Relaxed point defects in GaInTeSe (P63mc)

Each is one defect in a periodic cell, named by the atoms that it adds and removes. Nearby atoms may have rearranged, and its site needn't be the most stable one. Unless it was free, the lattice is the bulk crystal's, which may come from another functional.

Ga in place of one Te atom (Ga33In32Se32Te31, charge -1), relaxed in r2SCAN+rVV10:
128
Lattice="16.1974 0 0 8.0987 14.0274 0 0 0 16.7769" pbc="T T T"
Te 4.075 2.338 1.596
Te 8.084 2.346 1.633
Te 12.097 2.349 1.591
Te 6.058 5.848 1.648
Te 10.113 5.847 1.648
Te 14.142 5.891 1.605
Te 18.229 5.888 1.598
Te 8.081 9.359 1.648
Te 12.133 9.354 1.639
Te 16.179 9.352 1.642
Te 20.241 9.361 1.631
Te 10.126 12.828 1.607
Te 22.225 12.832 1.592
Te 14.156 12.867 1.641
Te 18.208 12.861 1.643
Ga 16.191 2.351 2.212
Ga 16.174 0.028 2.752
Ga 14.179 3.509 2.76
Ga 18.199 3.508 2.767
Ga 4.008 0.018 2.885
Ga 8.083 0.013 2.896
Ga 12.153 0.032 2.88
Ga 6.055 3.494 2.894
Ga 10.116 3.498 2.895
Ga 8.086 7.021 2.899
Ga 12.154 7.024 2.899
Ga 16.19 6.993 2.888
Ga 20.219 7.03 2.895
Ga 10.119 10.537 2.897
Ga 14.154 10.527 2.897
Ga 18.213 10.521 2.893
Ga 22.246 10.547 2.896
In 2.054 3.535 5.403
In 14.125 3.538 5.398
In 8.081 13.995 5.391
In 4.003 0.016 5.504
In 8.079 0.014 5.507
In 12.159 0.026 5.5
In 6.044 3.491 5.508
In 10.127 3.504 5.509
In 8.085 7.02 5.512
In 12.163 7.011 5.513
In 16.191 6.992 5.507
In 20.214 7.009 5.509
In 10.111 10.548 5.511
In 14.155 10.518 5.508
In 18.218 10.528 5.505
In 22.25 10.552 5.51
Se 16.185 2.346 6.653
Se 14.144 12.866 6.749
Se 18.215 12.877 6.747
Se 4.031 2.338 6.786
Se 8.088 2.348 6.771
Se 12.141 2.348 6.781
Se 6.055 5.841 6.758
Se 14.17 5.844 6.787
Se 18.208 5.844 6.789
Se 10.117 5.852 6.763
Se 8.079 9.366 6.761
Se 12.128 9.356 6.772
Se 16.19 9.35 6.752
Se 20.235 9.354 6.769
Se 10.095 12.871 6.783
Se 22.261 12.875 6.781
Te 2.032 1.168 10.012
Te 6.081 1.166 10.02
Te 10.138 1.164 10.023
Te 14.184 1.168 10.01
Te 4.056 4.673 10.019
Te 8.108 4.673 10.014
Te 12.159 4.673 10.019
Te 16.207 4.672 10.008
Te 6.081 8.181 10.014
Te 10.132 8.182 10.014
Te 14.188 8.179 10.024
Te 18.227 8.179 10.021
Te 8.106 11.689 10.016
Te 12.155 11.69 10.018
Te 16.205 11.688 10.009
Te 20.255 11.69 10.02
Ga 0.008 0.002 11.283
Ga 4.05 0.002 11.29
Ga 12.168 0 11.293
Ga 2.028 3.502 11.284
Ga 6.082 3.505 11.285
Ga 10.132 3.505 11.285
Ga 14.187 3.502 11.283
Ga 4.057 7.011 11.285
Ga 8.106 7.011 11.282
Ga 12.156 7.011 11.284
Ga 16.208 6.998 11.295
Ga 6.082 10.518 11.285
Ga 10.13 10.519 11.285
Ga 14.182 10.521 11.283
Ga 18.226 10.519 11.283
Ga 16.206 14.022 11.283
In 0.009 0.004 13.902
In 4.047 0.003 13.91
In 12.173 0.004 13.913
In 2.028 3.501 13.903
In 6.084 3.503 13.898
In 10.134 3.505 13.898
In 14.188 3.501 13.902
In 4.058 7.011 13.898
In 8.108 7.011 13.896
In 12.158 7.013 13.898
In 16.205 6.992 13.914
In 6.081 10.518 13.898
In 10.134 10.519 13.898
In 14.186 10.522 13.893
In 18.227 10.521 13.894
In 16.207 14.02 13.894
Se 2.018 1.176 15.186
Se 6.087 1.165 15.155
Se 10.132 1.166 15.152
Se 14.199 1.179 15.189
Se 4.058 4.673 15.155
Se 8.109 4.675 15.157
Se 12.16 4.676 15.155
Se 16.206 4.651 15.194
Se 6.084 8.18 15.158
Se 10.132 8.182 15.157
Se 14.183 8.186 15.154
Se 18.23 8.184 15.153
Se 8.107 11.69 15.153
Se 12.161 11.687 15.156
Se 16.207 11.688 15.162
Se 20.252 11.686 15.157
